Relaxed structures from a DFT study of Au on W's site in free-standing monolayer 2H-WS2

They can include metastable forms and reference structures, such as a clean host or a free molecule. Learned potentials proposed many of the starting structures, and made any amorphous part.

A slab (AuS72W35, net moment 3 μB), relaxed in HSE06:
108
Lattice="18.9535 0 0 -9.4768 16.4142 0 0 0 19" pbc="T T F"
S -0.063 2.132 7.779
S -7.686 15.314 7.833
S 3.154 1.814 7.913
S 6.33 1.822 7.946
S 4.745 4.569 7.944
S -1.622 4.666 7.93
S 1.59 4.658 7.913
S -6.255 12.687 7.949
S -4.648 15.459 7.926
S 9.481 1.824 7.976
S 12.627 1.823 7.992
S 15.766 1.791 8.009
S 7.901 4.561 7.972
S 11.051 4.559 7.987
S 14.197 4.564 7.986
S -3.172 7.32 7.977
S -0.003 7.342 7.958
S 3.168 7.327 7.962
S 6.322 7.301 7.978
S 9.474 7.293 7.99
S 12.628 7.293 7.99
S -4.725 10.01 7.981
S -1.571 10.037 7.976
S 1.586 10.047 7.978
S 4.739 10.037 7.989
S 7.895 10.028 8
S 11.05 10.018 7.994
S -3.123 12.741 7.965
S 0.016 12.764 7.978
S 3.162 12.767 7.998
S 6.308 12.763 8.026
S 9.444 12.763 8.027
S -1.55 15.492 7.965
S 1.583 15.498 7.986
S 4.728 15.491 8.021
S 7.872 15.488 8.076
Au 0.37 0.203 9.229
W 1.545 2.827 9.431
W -6.253 16.336 9.448
W 9.478 0 9.537
W 4.729 2.729 9.482
W 7.891 2.733 9.523
W 11.047 2.736 9.545
W -1.634 2.859 9.479
W -3.176 5.506 9.535
W -0.005 5.517 9.5
W 3.166 5.492 9.502
W 6.312 5.467 9.523
W 9.47 5.468 9.542
W 12.627 5.473 9.548
W -1.581 8.222 9.535
W 1.582 8.222 9.528
W 4.74 8.208 9.537
W 7.893 8.199 9.549
W 14.213 8.206 9.547
W -6.296 10.91 9.543
W -3.146 10.933 9.538
W 0.005 10.945 9.54
W -7.817 13.574 9.517
W -4.699 13.65 9.514
W -1.564 13.672 9.532
W 1.577 13.676 9.549
W -3.136 16.409 9.508
W 12.615 -0.001 9.556
W 14.2 2.742 9.55
W 11.053 8.199 9.552
W 3.156 10.941 9.55
W 6.308 10.927 9.562
W 9.476 10.928 9.562
W 4.719 13.667 9.579
W 7.855 13.651 9.625
W 6.268 16.39 9.618
S 3.106 1.798 10.983
S -0.035 1.904 10.96
S 1.579 4.584 11.044
S -7.789 15.399 11.043
S 6.292 1.824 11.063
S 9.46 1.825 11.095
S 12.622 1.831 11.111
S 15.807 1.851 11.093
S 4.723 4.537 11.06
S -1.581 4.621 11.083
S 7.882 4.551 11.088
S 11.045 4.558 11.104
S 14.209 4.571 11.104
S -3.158 7.312 11.104
S 0.004 7.31 11.084
S 3.157 7.293 11.083
S 6.309 7.279 11.096
S 9.47 7.284 11.107
S 12.632 7.291 11.11
S -4.721 10.019 11.107
S -1.571 10.033 11.101
S 1.577 10.028 11.102
S 4.727 10.014 11.111
S 7.895 10.014 11.118
S 11.065 10.017 11.112
S -6.255 12.724 11.1
S 6.277 12.721 11.146
S -3.138 12.759 11.091
S -0.001 12.764 11.103
S 3.136 12.753 11.121
S 9.5 12.761 11.112
S -4.71 15.49 11.057
S -1.578 15.502 11.086
S 1.561 15.501 11.109
S 4.676 15.491 11.142
S 7.744 15.421 11.221

A slab (AuS72W35, net moment 5 μB), relaxed in HSE06:
108
Lattice="18.9535 0 0 -9.4768 16.4142 0 0 0 19" pbc="T T F"
S 6.325 1.825 7.941
S 9.477 1.825 7.94
S 12.629 1.825 7.941
S -0.001 1.962 7.911
S -1.586 4.608 7.93
S 1.586 4.607 7.93
S 4.743 4.564 7.941
S 7.899 4.56 7.941
S 11.055 4.56 7.941
S 14.211 4.564 7.941
S -3.161 7.306 7.939
S 0 7.315 7.939
S 3.162 7.306 7.939
S 6.319 7.294 7.94
S 9.477 7.293 7.941
S 12.634 7.294 7.94
S -4.73 10.023 7.939
S -1.576 10.033 7.938
S 1.577 10.033 7.938
S 4.73 10.023 7.939
S 7.896 10.024 7.941
S 11.058 10.024 7.941
S -6.279 12.736 7.93
S 6.28 12.737 7.929
S -3.141 12.756 7.938
S 0 12.763 7.938
S 3.142 12.757 7.938
S -7.774 15.431 7.909
S 7.779 15.435 7.912
S -4.693 15.484 7.93
S -1.569 15.499 7.939
S 1.569 15.499 7.939
S 4.693 15.484 7.929
S 3.162 1.825 7.956
S 15.793 1.825 7.957
S 9.477 12.764 7.956
Au 0.008 -0.001 9.5
W 9.477 0.001 9.499
W 4.747 2.741 9.5
W 7.901 2.737 9.499
W 11.053 2.737 9.499
W 14.207 2.741 9.5
W -1.604 2.816 9.5
W 1.604 2.814 9.5
W -3.165 5.49 9.5
W 0 5.501 9.5
W 3.165 5.49 9.5
W 6.321 5.474 9.499
W 9.477 5.471 9.499
W 12.633 5.474 9.499
W -4.739 8.207 9.499
W -1.58 8.217 9.5
W 1.581 8.216 9.499
W 4.739 8.207 9.499
W 7.897 8.203 9.499
W 11.057 8.203 9.499
W -6.304 10.928 9.5
W -3.151 10.937 9.499
W 0 10.943 9.499
W 3.152 10.937 9.499
W 6.305 10.928 9.499
W 9.477 10.933 9.5
W -7.84 13.617 9.5
W 7.842 13.618 9.5
W -4.712 13.664 9.5
W -1.57 13.675 9.499
W 1.571 13.675 9.499
W 4.713 13.664 9.499
W -6.237 16.396 9.5
W -3.139 16.41 9.5
W 3.14 16.41 9.499
W 6.237 16.396 9.5
S 3.162 1.825 11.044
S 15.792 1.825 11.043
S 9.477 12.763 11.044
S 6.325 1.825 11.058
S 9.477 1.825 11.059
S 12.629 1.825 11.058
S -0.001 1.963 11.09
S -1.586 4.609 11.07
S 1.587 4.607 11.07
S 4.744 4.565 11.058
S 7.899 4.56 11.058
S 11.055 4.56 11.058
S 14.21 4.565 11.058
S -3.161 7.306 11.06
S 0 7.315 11.061
S 3.162 7.306 11.06
S 6.319 7.294 11.059
S 9.477 7.293 11.058
S 12.634 7.294 11.059
S -4.73 10.023 11.06
S -1.576 10.033 11.061
S 1.577 10.033 11.061
S 4.73 10.023 11.06
S 7.895 10.024 11.058
S 11.058 10.024 11.058
S -6.279 12.736 11.07
S 6.28 12.737 11.069
S -3.141 12.756 11.061
S 0 12.763 11.061
S 3.142 12.756 11.06
S -7.774 15.431 11.091
S 7.779 15.434 11.088
S -4.693 15.484 11.07
S -1.568 15.499 11.06
S 1.569 15.499 11.06
S 4.693 15.484 11.07

A slab (AuS72W35, net moment 1 μB), relaxed in HSE06:
108
Lattice="18.9535 0 0 -9.4768 16.4142 0 0 0 19" pbc="T T F"
S -0.057 2.136 7.771
S -7.674 15.323 7.842
S 3.161 1.815 7.923
S -1.622 4.655 7.94
S 1.591 4.659 7.919
S -4.639 15.457 7.937
S 6.333 1.822 7.957
S 9.481 1.824 7.987
S 12.62 1.821 8.001
S 15.755 1.794 8.012
S 4.747 4.571 7.954
S 7.901 4.564 7.983
S 11.049 4.561 7.998
S 14.193 4.563 7.997
S -3.174 7.316 7.988
S -0.005 7.339 7.969
S 3.167 7.328 7.973
S 6.322 7.304 7.99
S 9.473 7.297 8.002
S 12.625 7.295 8.002
S -4.73 10.011 7.994
S -1.573 10.034 7.987
S 1.584 10.045 7.989
S 4.739 10.039 8.002
S 7.893 10.032 8.014
S 11.044 10.022 8.009
S -6.265 12.696 7.97
S -3.125 12.739 7.977
S 0.014 12.761 7.99
S 3.161 12.766 8.01
S 6.31 12.766 8.042
S 9.448 12.768 8.046
S -1.548 15.49 7.976
S 1.581 15.496 7.997
S 4.725 15.491 8.033
S 7.893 15.507 8.118
Au 0.407 0.196 9.238
W 1.549 2.83 9.436
W 9.478 -0.001 9.547
W 4.733 2.731 9.492
W 7.892 2.734 9.534
W 17.307 2.841 9.481
W -3.176 5.5 9.545
W -0.004 5.511 9.508
W 3.165 5.492 9.512
W 6.313 5.469 9.534
W -1.583 8.218 9.545
W 1.58 8.22 9.539
W 4.738 8.209 9.549
W -3.148 10.931 9.55
W -7.828 13.582 9.542
W -4.697 13.652 9.528
W -1.564 13.67 9.543
W -6.239 16.336 9.459
W -3.131 16.409 9.519
W 12.611 -0.001 9.567
W 11.045 2.737 9.556
W 14.193 2.74 9.56
W 9.469 5.47 9.554
W 12.624 5.474 9.559
W 7.893 8.202 9.563
W 11.051 8.201 9.565
W 14.211 8.204 9.559
W -6.3 10.913 9.556
W 0.003 10.942 9.552
W 3.154 10.94 9.563
W 6.306 10.928 9.577
W 9.471 10.931 9.58
W 1.575 13.674 9.561
W 4.715 13.667 9.593
W 7.855 13.66 9.644
W 6.264 16.395 9.632
S -0.025 1.872 10.943
S 3.111 1.801 10.99
S 6.294 1.825 11.073
S 9.459 1.825 11.105
S 12.617 1.83 11.122
S 15.799 1.858 11.104
S 4.723 4.539 11.07
S -1.579 4.603 11.086
S 1.579 4.58 11.053
S 7.882 4.552 11.099
S 11.043 4.559 11.116
S 14.206 4.569 11.114
S -3.159 7.306 11.114
S 0.002 7.304 11.093
S 3.155 7.291 11.094
S 6.308 7.28 11.108
S 9.469 7.286 11.12
S 12.631 7.292 11.122
S -4.723 10.019 11.119
S -1.573 10.029 11.112
S 1.574 10.025 11.113
S 4.724 10.014 11.124
S 7.891 10.015 11.134
S 11.062 10.019 11.127
S -6.257 12.727 11.112
S -3.137 12.757 11.103
S -0.002 12.761 11.114
S 3.133 12.753 11.134
S 9.502 12.763 11.133
S -7.755 15.397 11.083
S -4.702 15.49 11.072
S -1.576 15.5 11.098
S 1.559 15.5 11.12
S 6.273 12.723 11.162
S 7.743 15.433 11.229
S 4.669 15.493 11.155

A slab (AuS72W35, charge -1), relaxed in r2SCAN+rVV10:
108
Lattice="19.0199 0 0 -9.5099 16.4717 0 0 0 19" pbc="T T F"
S 12.642 1.834 7.724
S 15.809 1.852 7.7
S -1.599 4.627 7.726
S 11.068 4.589 7.743
S 14.241 4.604 7.723
S -3.17 7.338 7.739
S 1.569 15.545 7.739
S 4.701 15.541 7.726
S 6.31 1.822 7.798
S 9.482 1.832 7.754
S -0.017 1.924 7.787
S 4.741 4.543 7.803
S 1.599 4.599 7.778
S 7.903 4.576 7.774
S 0.01 7.331 7.756
S 3.179 7.316 7.78
S 6.339 7.32 7.785
S 9.497 7.337 7.774
S 12.662 7.341 7.754
S -4.739 10.06 7.771
S -1.57 10.062 7.758
S 1.597 10.058 7.762
S 4.762 10.058 7.78
S 7.945 10.092 7.803
S 11.085 10.094 7.798
S -3.143 12.794 7.783
S 0.009 12.797 7.758
S 3.165 12.795 7.756
S 6.325 12.784 7.778
S -1.574 15.543 7.771
S 7.834 15.521 7.787
S 3.117 1.749 7.883
S -6.297 12.783 7.856
S 9.552 12.896 7.884
S -7.732 15.443 7.88
S -4.711 15.531 7.856
W 15.768 0.037 9.267
W 7.913 2.744 9.337
W 1.514 2.795 9.344
W 11.076 2.753 9.3
W 14.232 2.762 9.272
W 17.36 2.795 9.267
W -3.184 5.514 9.295
W -0.006 5.51 9.318
W 6.331 5.487 9.348
W 9.499 5.495 9.324
W 12.663 5.501 9.3
W -4.748 8.226 9.317
W -1.581 8.234 9.316
W 1.588 8.237 9.332
W 4.755 8.234 9.345
W 7.922 8.243 9.348
W 11.089 8.244 9.337
W -3.14 10.96 9.337
W 0.015 10.97 9.325
W 3.168 10.975 9.332
W -1.554 13.708 9.337
W 1.587 13.721 9.316
W 4.733 13.719 9.318
W 7.844 13.76 9.344
W 0.01 16.468 9.317
W 3.141 16.47 9.295
W 4.736 2.724 9.383
W 3.171 5.499 9.354
W -6.306 10.931 9.365
W 6.332 10.973 9.354
W 9.518 11.006 9.383
W -4.675 13.679 9.395
W -3.111 16.465 9.365
W -7.801 13.706 9.491
W -6.262 16.372 9.491
Au -9.135 16.253 9.966
S 15.801 1.857 10.828
S 3.124 1.834 10.946
S 6.353 1.832 10.925
S 9.517 1.833 10.879
S 12.664 1.842 10.85
S -0.076 1.949 10.914
S -1.619 4.598 10.863
S 1.568 4.618 10.909
S 4.75 4.574 10.921
S 7.927 4.576 10.897
S 11.091 4.576 10.87
S 14.246 4.581 10.85
S -3.168 7.314 10.876
S -0.006 7.325 10.887
S 3.166 7.33 10.908
S 6.339 7.32 10.909
S 9.509 7.317 10.897
S 12.68 7.311 10.879
S -4.712 10.017 10.905
S -1.559 10.045 10.891
S 1.589 10.062 10.896
S 4.743 10.062 10.908
S 7.922 10.069 10.921
S 11.099 10.051 10.925
S -3.09 12.764 10.929
S 0.029 12.796 10.892
S 3.161 12.812 10.887
S 6.293 12.802 10.909
S 9.483 12.847 10.946
S -1.523 15.541 10.905
S 1.591 15.556 10.877
S 4.716 15.572 10.863
S 7.782 15.56 10.915
S -6.215 12.684 10.968
S -4.583 15.509 10.968
S -7.438 15.274 11.3

A slab (AuS72W35, charge -1), relaxed in r2SCAN+rVV10:
108
Lattice="19.0199 0 0 -9.5099 16.4717 0 0 0 19" pbc="T T F"
S 6.363 1.838 7.936
S 9.52 1.833 7.935
S 12.679 1.829 7.934
S -0.013 1.979 7.935
S -1.587 4.631 7.919
S 4.773 4.593 7.938
S 7.937 4.582 7.937
S 11.102 4.579 7.937
S 14.267 4.572 7.937
S 1.607 4.656 7.92
S -3.173 7.33 7.935
S -0.001 7.348 7.934
S 3.176 7.343 7.933
S 6.347 7.328 7.936
S 9.516 7.324 7.937
S 12.682 7.321 7.935
S -4.749 10.059 7.934
S -1.586 10.066 7.931
S 1.575 10.067 7.931
S 4.738 10.057 7.93
S 7.922 10.064 7.933
S 11.094 10.068 7.936
S -6.294 12.781 7.917
S -3.148 12.797 7.933
S -0.004 12.803 7.931
S 3.138 12.793 7.926
S 6.283 12.767 7.93
S -7.807 15.467 7.93
S -4.678 15.536 7.918
S 1.569 15.547 7.93
S 4.689 15.529 7.931
S 7.782 15.474 7.93
S -1.564 15.552 7.931
S 3.203 1.85 7.953
S 15.859 1.807 7.958
S 9.493 12.826 7.953
Au 0.557 0.324 9.5
W 11.102 2.747 9.498
W 14.263 2.737 9.499
W -1.623 2.842 9.502
W 4.784 2.762 9.501
W 7.942 2.751 9.499
W 1.64 2.885 9.501
W -3.17 5.506 9.499
W 0.004 5.532 9.501
W 3.185 5.528 9.501
W 6.353 5.502 9.5
W 9.519 5.496 9.499
W 12.686 5.493 9.499
W -4.755 8.236 9.499
W -1.588 8.247 9.499
W 1.585 8.25 9.5
W 4.756 8.242 9.499
W 7.93 8.24 9.499
W 11.101 8.238 9.499
W -6.327 10.973 9.499
W -3.162 10.973 9.499
W -0.006 10.978 9.499
W 3.153 10.974 9.498
W 6.315 10.955 9.497
W 9.502 10.981 9.497
W -7.864 13.644 9.496
W -4.719 13.71 9.499
W -1.574 13.72 9.498
W 1.57 13.715 9.498
W 4.703 13.697 9.497
W 7.841 13.7 9.496
W 6.277 16.408 9.498
W -6.194 16.45 9.501
W -3.132 16.467 9.499
W 0.005 16.47 9.498
W 3.136 16.464 9.498
S 3.204 1.85 11.048
S 15.856 1.805 11.042
S 9.492 12.827 11.04
S 6.364 1.838 11.063
S 9.521 1.832 11.062
S 12.679 1.828 11.063
S -0.017 1.983 11.073
S -1.588 4.633 11.082
S 4.774 4.593 11.064
S 7.938 4.582 11.062
S 11.102 4.578 11.061
S 14.266 4.572 11.061
S 1.606 4.656 11.083
S -3.174 7.33 11.064
S -0.001 7.349 11.066
S 3.177 7.344 11.067
S 6.348 7.329 11.062
S 9.516 7.325 11.061
S 12.682 7.321 11.063
S -4.749 10.059 11.063
S -1.585 10.067 11.067
S 1.576 10.069 11.066
S 4.739 10.059 11.066
S 7.922 10.066 11.062
S 11.092 10.068 11.06
S -6.295 12.782 11.08
S -3.148 12.797 11.065
S -0.003 12.803 11.066
S 3.139 12.793 11.069
S 6.283 12.768 11.063
S -7.807 15.472 11.066
S -4.675 15.535 11.081
S 1.57 15.546 11.065
S 4.689 15.528 11.064
S 7.782 15.471 11.064
S -1.563 15.551 11.066

A slab (AuS72W35, charge -1, net moment 2 μB), relaxed in r2SCAN+rVV10:
108
Lattice="19.0199 0 0 -9.5099 16.4717 0 0 0 19" pbc="T T F"
S 6.354 1.832 7.939
S 9.515 1.829 7.941
S 12.674 1.825 7.941
S -0.024 1.986 7.915
S -1.592 4.639 7.911
S 4.765 4.587 7.939
S 7.931 4.577 7.942
S 11.098 4.574 7.942
S 14.263 4.575 7.942
S 1.599 4.658 7.914
S -3.175 7.334 7.938
S 3.175 7.344 7.938
S 6.342 7.323 7.941
S 9.512 7.318 7.942
S 12.68 7.318 7.94
S -0.002 7.351 7.938
S -4.75 10.059 7.939
S -1.585 10.069 7.937
S 1.58 10.072 7.938
S 4.744 10.063 7.939
S 7.916 10.054 7.943
S 11.096 10.056 7.944
S -6.305 12.781 7.917
S -3.153 12.798 7.939
S -0.001 12.805 7.938
S 3.153 12.8 7.94
S 6.309 12.784 7.945
S -7.834 15.466 7.928
S -4.69 15.53 7.916
S -1.568 15.55 7.938
S 1.575 15.547 7.939
S 4.711 15.535 7.941
S 3.186 1.839 7.953
S 15.843 1.81 7.959
S 9.488 12.788 7.951
S 7.846 15.509 7.959
Au 0.504 0.308 9.483
W 7.934 2.745 9.503
W 11.095 2.744 9.504
W 14.255 2.739 9.504
W 4.772 2.755 9.499
W 1.619 2.889 9.493
W 17.366 2.859 9.498
W -3.17 5.51 9.502
W 0.002 5.529 9.5
W 3.178 5.523 9.501
W 6.346 5.496 9.503
W 9.514 5.49 9.504
W 12.681 5.491 9.504
W -4.757 8.236 9.504
W -1.59 8.249 9.503
W 4.756 8.242 9.505
W 7.925 8.23 9.505
W 11.098 8.229 9.505
W 1.585 8.252 9.503
W -6.325 10.973 9.504
W -3.165 10.972 9.504
W -0.004 10.981 9.504
W 3.159 10.976 9.506
W 6.318 10.963 9.507
W 9.501 10.964 9.507
W 11.126 13.602 9.502
W -4.731 13.712 9.502
W -1.576 13.72 9.504
W 1.575 13.717 9.506
W 4.724 13.708 9.509
W 7.89 13.684 9.512
W -6.213 16.43 9.497
W 6.291 16.423 9.511
W -3.145 16.463 9.502
W 0.003 16.468 9.504
W 3.145 16.461 9.506
S 3.181 1.839 11.039
S 15.846 1.816 11.049
S 6.351 1.832 11.063
S 9.514 1.829 11.067
S 12.674 1.826 11.069
S -0.025 1.968 11.062
S -1.589 4.636 11.089
S 1.597 4.65 11.083
S 4.763 4.584 11.063
S 7.93 4.576 11.065
S 11.098 4.574 11.066
S 14.264 4.576 11.065
S -3.174 7.333 11.068
S -0.002 7.348 11.067
S 3.174 7.341 11.069
S 6.341 7.321 11.068
S 9.513 7.317 11.067
S 12.681 7.317 11.068
S -4.75 10.059 11.069
S -1.585 10.069 11.071
S 1.578 10.07 11.072
S 4.743 10.061 11.073
S 7.916 10.053 11.07
S 11.098 10.056 11.066
S -6.304 12.783 11.088
S -3.155 12.799 11.067
S -0.003 12.805 11.072
S 3.15 12.799 11.074
S 6.307 12.78 11.073
S 9.494 12.787 11.063
S -7.849 15.474 11.053
S -4.695 15.532 11.084
S 1.573 15.548 11.071
S 4.707 15.536 11.075
S 7.834 15.503 11.072
S -1.57 15.551 11.068

A slab (AuS72W35, charge -1, net moment 4 μB), relaxed in r2SCAN+rVV10:
108
Lattice="19.0199 0 0 -9.5099 16.4717 0 0 0 19" pbc="T T F"
S -0.047 2.098 7.806
S -7.714 15.38 7.804
S 3.181 1.835 7.921
S 6.358 1.83 7.946
S 4.765 4.589 7.946
S -1.612 4.664 7.938
S 1.597 4.661 7.922
S -6.276 12.742 7.938
S -4.673 15.522 7.921
S 9.52 1.83 7.97
S 12.68 1.826 7.984
S 15.848 1.797 8.007
S 7.933 4.579 7.966
S 11.097 4.575 7.979
S 14.258 4.573 7.98
S -3.177 7.34 7.972
S 3.177 7.347 7.959
S 6.346 7.328 7.971
S 9.511 7.321 7.979
S 12.678 7.318 7.98
S -0.001 7.36 7.958
S -4.741 10.048 7.972
S -1.577 10.069 7.969
S 1.586 10.076 7.971
S 4.749 10.066 7.977
S 7.923 10.067 7.984
S 11.091 10.059 7.98
S -3.135 12.789 7.959
S 0.011 12.806 7.97
S 3.161 12.805 7.984
S 6.31 12.794 7.999
S 9.481 12.824 8.006
S -1.558 15.547 7.959
S 1.583 15.549 7.977
S 4.726 15.537 7.999
S 7.87 15.524 8.049
Au 0.379 0.217 9.277
W 4.757 2.746 9.492
W 7.928 2.744 9.523
W 11.094 2.744 9.541
W 14.262 2.744 9.546
W 1.591 2.837 9.456
W -1.614 2.859 9.501
W -3.179 5.52 9.535
W -0.001 5.534 9.511
W 3.176 5.515 9.51
W 6.341 5.491 9.523
W 9.51 5.489 9.537
W 12.679 5.491 9.543
W -4.755 8.235 9.542
W 4.755 8.237 9.534
W 7.925 8.234 9.541
W 11.096 8.233 9.543
W -1.584 8.25 9.534
W 1.588 8.25 9.529
W -6.318 10.957 9.535
W -3.156 10.972 9.534
W 0.002 10.981 9.538
W 3.162 10.976 9.544
W 9.509 10.978 9.546
W -7.841 13.643 9.501
W -4.717 13.702 9.511
W -1.57 13.72 9.529
W 1.577 13.72 9.544
W -6.256 16.429 9.456
W -3.145 16.463 9.51
W 0.002 16.47 9.534
W 6.323 10.962 9.55
W 4.725 13.708 9.565
W 7.857 13.694 9.594
W 6.279 16.427 9.594
W 3.146 16.464 9.55
S 3.148 1.816 11.009
S -0.028 1.945 11.039
S -7.839 15.473 11.038
S 6.329 1.83 11.07
S 9.503 1.831 11.096
S 12.676 1.832 11.109
S 15.875 1.837 11.088
S -1.584 4.636 11.095
S 1.591 4.604 11.064
S 4.75 4.564 11.07
S 7.919 4.571 11.09
S 11.091 4.575 11.102
S 14.265 4.579 11.104
S -3.169 7.336 11.104
S 0.005 7.338 11.092
S 3.171 7.323 11.09
S 6.338 7.312 11.096
S 9.509 7.316 11.103
S 12.679 7.319 11.107
S 4.742 10.05 11.109
S -4.74 10.058 11.104
S -1.579 10.068 11.103
S 1.58 10.064 11.104
S 7.926 10.059 11.109
S 11.1 10.062 11.104
S -6.286 12.78 11.094
S -3.151 12.805 11.092
S -0.003 12.807 11.104
S 3.143 12.795 11.118
S 6.29 12.763 11.137
S 9.529 12.827 11.089
S -4.727 15.546 11.064
S 4.689 15.536 11.137
S -1.582 15.554 11.09
S 1.565 15.552 11.109
S 7.776 15.47 11.196

A slab (AuS72W35, charge -1), relaxed in r2SCAN+rVV10:
108
Lattice="19.0199 0 0 -9.5099 16.4717 0 0 0 19" pbc="T T F"
S -7.44 15.282 7.7
S -6.216 12.692 8.031
S -4.585 15.518 8.031
S 3.123 1.841 8.054
S 6.352 1.839 8.073
S 9.516 1.84 8.118
S 12.664 1.849 8.148
S -0.076 1.956 8.088
S -1.62 4.605 8.137
S 1.568 4.625 8.091
S 4.749 4.581 8.077
S 7.926 4.584 8.1
S 11.09 4.584 8.127
S 14.245 4.589 8.148
S -3.169 7.321 8.121
S -0.007 7.333 8.11
S 3.166 7.338 8.089
S 6.338 7.328 8.088
S 9.508 7.325 8.1
S 12.679 7.319 8.118
S -4.712 10.026 8.092
S -1.56 10.053 8.105
S 1.589 10.07 8.101
S 4.743 10.07 8.089
S 7.922 10.077 8.076
S 11.098 10.06 8.073
S -3.092 12.772 8.069
S 0.029 12.805 8.105
S 3.162 12.82 8.11
S 6.294 12.811 8.09
S 9.482 12.855 8.053
S -1.524 15.549 8.092
S 1.591 15.564 8.121
S 4.717 15.581 8.137
S 7.783 15.569 8.087
S 15.801 1.865 8.172
Au -9.136 16.261 9.039
W -7.801 13.714 9.508
W -6.262 16.38 9.509
W 6.398 0.001 9.633
W 4.736 2.731 9.616
W 3.171 5.507 9.644
W 6.33 5.494 9.649
W 7.922 8.251 9.649
W -6.307 10.939 9.633
W 6.331 10.981 9.644
W 9.517 11.013 9.616
W -4.676 13.687 9.603
W 9.52 0.004 9.68
W 12.651 0.006 9.703
W 15.768 0.045 9.734
W 1.513 2.803 9.657
W 7.913 2.752 9.66
W 11.075 2.761 9.697
W 14.232 2.771 9.726
W 17.36 2.803 9.734
W -3.185 5.522 9.703
W -0.007 5.518 9.681
W 9.498 5.503 9.672
W 12.662 5.509 9.697
W -4.749 8.234 9.68
W -1.581 8.242 9.681
W 1.587 8.245 9.665
W 4.754 8.242 9.652
W 11.088 8.252 9.66
W -3.14 10.968 9.66
W 0.015 10.979 9.672
W 3.168 10.983 9.665
W -1.554 13.716 9.66
W 1.587 13.729 9.681
W 4.733 13.727 9.68
W 7.844 13.769 9.657
S 3.117 1.756 11.117
S -6.298 12.791 11.142
S 9.552 12.903 11.116
S -7.733 15.451 11.12
S -4.711 15.539 11.143
S 6.31 1.83 11.201
S 9.481 1.84 11.243
S -0.017 1.934 11.216
S 1.599 4.608 11.221
S 4.74 4.551 11.196
S 7.903 4.584 11.223
S 0.01 7.339 11.242
S 3.178 7.325 11.217
S 6.339 7.328 11.212
S 9.497 7.344 11.223
S 12.662 7.349 11.243
S -4.739 10.068 11.226
S -1.57 10.07 11.239
S 1.596 10.066 11.235
S 4.761 10.066 11.217
S 7.944 10.1 11.195
S 11.085 10.101 11.2
S -3.143 12.802 11.215
S 0.009 12.805 11.239
S 3.164 12.803 11.242
S 6.324 12.792 11.221
S 7.832 15.529 11.215
S -1.574 15.551 11.227
S 12.641 1.842 11.274
S 15.808 1.861 11.3
S -1.6 4.636 11.273
S 11.067 4.597 11.254
S 14.24 4.613 11.274
S -3.17 7.346 11.258
S 4.7 15.548 11.273
S 1.568 15.553 11.258

A slab (AuS72W35, charge -1, net moment 2 μB), relaxed in HSE06:
108
Lattice="18.9535 0 0 -9.4768 16.4142 0 0 0 19" pbc="T T F"
S 6.332 1.825 7.943
S 9.484 1.822 7.945
S 12.636 1.818 7.946
S -0.018 2.002 7.919
S -1.585 4.641 7.913
S 4.749 4.572 7.943
S 7.905 4.559 7.946
S 11.062 4.555 7.947
S 14.218 4.555 7.948
S 1.596 4.653 7.917
S -3.164 7.315 7.943
S 0 7.334 7.941
S 3.166 7.324 7.941
S 6.321 7.295 7.945
S 9.48 7.288 7.946
S 12.638 7.289 7.945
S -4.734 10.025 7.942
S -1.579 10.039 7.941
S 1.575 10.041 7.942
S 4.729 10.028 7.942
S 7.887 10.012 7.948
S 11.061 10.014 7.948
S -6.291 12.737 7.922
S 9.453 12.723 7.949
S -3.146 12.755 7.944
S -0.001 12.763 7.941
S 3.143 12.755 7.944
S -7.828 15.416 7.943
S -4.679 15.476 7.92
S -1.565 15.496 7.942
S 1.569 15.493 7.944
S 4.691 15.475 7.943
S 3.174 1.834 7.957
S 15.804 1.792 7.973
S 6.293 12.737 7.951
S 7.81 15.445 7.96
Au 0.477 0.317 9.479
W 4.756 2.746 9.498
W 7.907 2.734 9.502
W 11.06 2.732 9.504
W 14.213 2.727 9.505
W -1.629 2.873 9.498
W 1.618 2.89 9.493
W -3.16 5.498 9.503
W 0.004 5.522 9.5
W 3.17 5.51 9.5
W 6.324 5.475 9.502
W 9.482 5.467 9.504
W 12.641 5.468 9.504
W -4.74 8.21 9.504
W -1.583 8.226 9.503
W 1.582 8.228 9.503
W 4.741 8.214 9.504
W 7.898 8.195 9.505
W 11.061 8.195 9.505
W -6.302 10.933 9.503
W -3.155 10.936 9.503
W -0.003 10.947 9.504
W 3.15 10.938 9.505
W 6.297 10.922 9.507
W 9.47 10.914 9.506
W 11.069 13.549 9.501
W 7.881 13.613 9.513
W -4.719 13.666 9.5
W -1.572 13.673 9.503
W 1.569 13.67 9.505
W 4.708 13.659 9.508
W 6.268 16.339 9.512
W -6.201 16.371 9.494
W -3.137 16.406 9.501
W 0.002 16.411 9.504
W 3.135 16.404 9.506
S 3.169 1.832 11.032
S 15.808 1.799 11.037
S -7.847 15.427 11.032
S 6.328 1.825 11.057
S 9.482 1.822 11.062
S 12.636 1.819 11.064
S -0.018 1.981 11.055
S -1.582 4.637 11.087
S 1.595 4.645 11.079
S 4.747 4.569 11.058
S 7.903 4.558 11.06
S 11.061 4.556 11.061
S 14.219 4.557 11.06
S -3.163 7.314 11.064
S 0 7.331 11.063
S 3.165 7.32 11.064
S 6.32 7.293 11.063
S 9.481 7.287 11.063
S 12.639 7.289 11.063
S -4.733 10.026 11.065
S -1.58 10.038 11.066
S 1.574 10.039 11.066
S 4.728 10.026 11.069
S 7.888 10.011 11.064
S 11.064 10.014 11.061
S -6.291 12.74 11.08
S 6.29 12.733 11.068
S 9.46 12.723 11.064
S -3.148 12.757 11.061
S -0.004 12.763 11.067
S 3.14 12.754 11.069
S 7.796 15.438 11.074
S -4.686 15.479 11.077
S -1.568 15.497 11.063
S 1.567 15.494 11.066
S 4.686 15.476 11.074
